Relaxed structures from a DFT study of the aqueous cleavage of the Si-O bond of Si(OSiH3)2(OH)-OSiH3 (a cluster model of SiO2) by water (helped by NH3); 3 further explicit waters

They can include metastable forms and fragments. Learned potentials proposed many of the starting structures.

The reactants' complex (21 H, 1 N, 8 O and 4 Si atoms, singlet), relaxed in B3LYP-D4 in a continuum of water:
34
pbc="F F F"
O 0.258 -1.109 -0.81
Si -0.74 0.018 -0.326
O -1.336 -0.254 1.195
Si -2.812 -0.206 1.943
O -2.068 0.175 -1.274
Si -2.72 0.889 -2.601
O 0.014 1.476 -0.277
Si 0.124 2.91 0.518
O 1.284 -2.92 0.824
N 2.775 -0.119 -0.865
O 2.864 0.778 1.806
O 0.984 -0.97 2.752
O 0.017 -2.148 -3.265
H 3.479 -0.832 -1.078
H -3.428 1.132 1.773
H -3.711 -1.239 1.373
H -2.58 -0.476 3.379
H -4.185 0.675 -2.567
H -2.158 0.279 -3.833
H -2.427 2.343 -2.601
H 1.448 3.504 0.225
H -0.941 3.83 0.049
H -0.024 2.705 1.979
H 0.675 -3.668 0.914
H 0.842 -2.291 0.18
H 2.865 0.649 -1.537
H 1.796 -0.536 -0.918
H 2.921 0.244 0.106
H 3.682 0.62 2.299
H 2.198 0.159 2.205
H 0.142 -0.623 2.4
H 1.149 -1.757 2.177
H -0.47 -1.495 -3.789
H 0.083 -1.743 -2.356

The products' complex (21 H, 1 N, 8 O and 4 Si atoms, singlet), relaxed in B3LYP-D4 in a continuum of water:
34
pbc="F F F"
O -1.05 -0.249 -0.275
Si -0.385 -1.339 0.738
O -1.501 -1.782 1.823
Si -2.306 -1.5 3.231
O 0.107 -2.651 -0.093
Si 0.383 -3.275 -1.595
O 0.736 0.748 -1.772
Si 0.707 0.638 -3.387
O -2.3 1.822 1.058
N 0.963 2.942 -0.236
O 2.736 -0.061 -0.248
O 0.885 -0.712 1.564
O 0.172 1.959 2.338
H -0.377 0.185 -0.93
H -3.439 -0.579 2.977
H -2.817 -2.795 3.735
H -1.389 -0.895 4.226
H 0.675 -4.717 -1.436
H 1.542 -2.594 -2.219
H -0.814 -3.093 -2.451
H 0.443 1.956 -4.041
H -0.356 -0.298 -3.862
H 2.001 0.138 -3.939
H -1.954 1.069 0.522
H -3.083 1.471 1.508
H 0.871 2.11 -0.901
H 1.921 3.304 -0.261
H 0.322 3.69 -0.519
H 3.162 -0.845 -0.624
H 2.047 0.22 -0.923
H 0.73 2.638 0.737
H 1.672 -0.486 0.989
H 0.467 1.034 2.21
H -0.771 1.948 2.054

An intermediate (21 H, 1 N, 8 O and 4 Si atoms, singlet), relaxed in B3LYP-D4 in a continuum of water:
34
pbc="F F F"
O -1.046 -0.117 -0.842
Si 0.331 -0.78 -0.104
O -0.651 -1.483 1.144
Si -2.216 -1.766 1.466
O 0.902 -2.271 -0.622
Si 0.759 -3.793 -0.024
O 1.342 0.024 -1.367
Si 2.363 -0.652 -2.453
O -0.008 1.576 2.949
N 1.075 2.784 -1.184
O -2.837 1.827 -0.102
O 1.211 0.038 1.089
O -0.721 3.305 0.889
H -0.83 0.31 -1.684
H -2.936 -0.524 1.865
H -2.946 -2.358 0.312
H -2.301 -2.724 2.6
H 1.3 -3.899 1.354
H 1.553 -4.678 -0.912
H -0.647 -4.268 -0.028
H 2.952 0.466 -3.241
H 1.678 -1.561 -3.408
H 3.485 -1.389 -1.817
H 0.42 0.938 2.322
H -0.798 1.117 3.274
H 1.205 1.746 -1.297
H 0.692 3.177 -2.05
H 0.413 2.982 -0.386
H -2.251 1.058 -0.305
H -3.419 1.518 0.608
H 1.981 3.224 -0.996
H 1.948 0.55 0.727
H -1.539 2.865 0.555
H -0.468 2.759 1.671
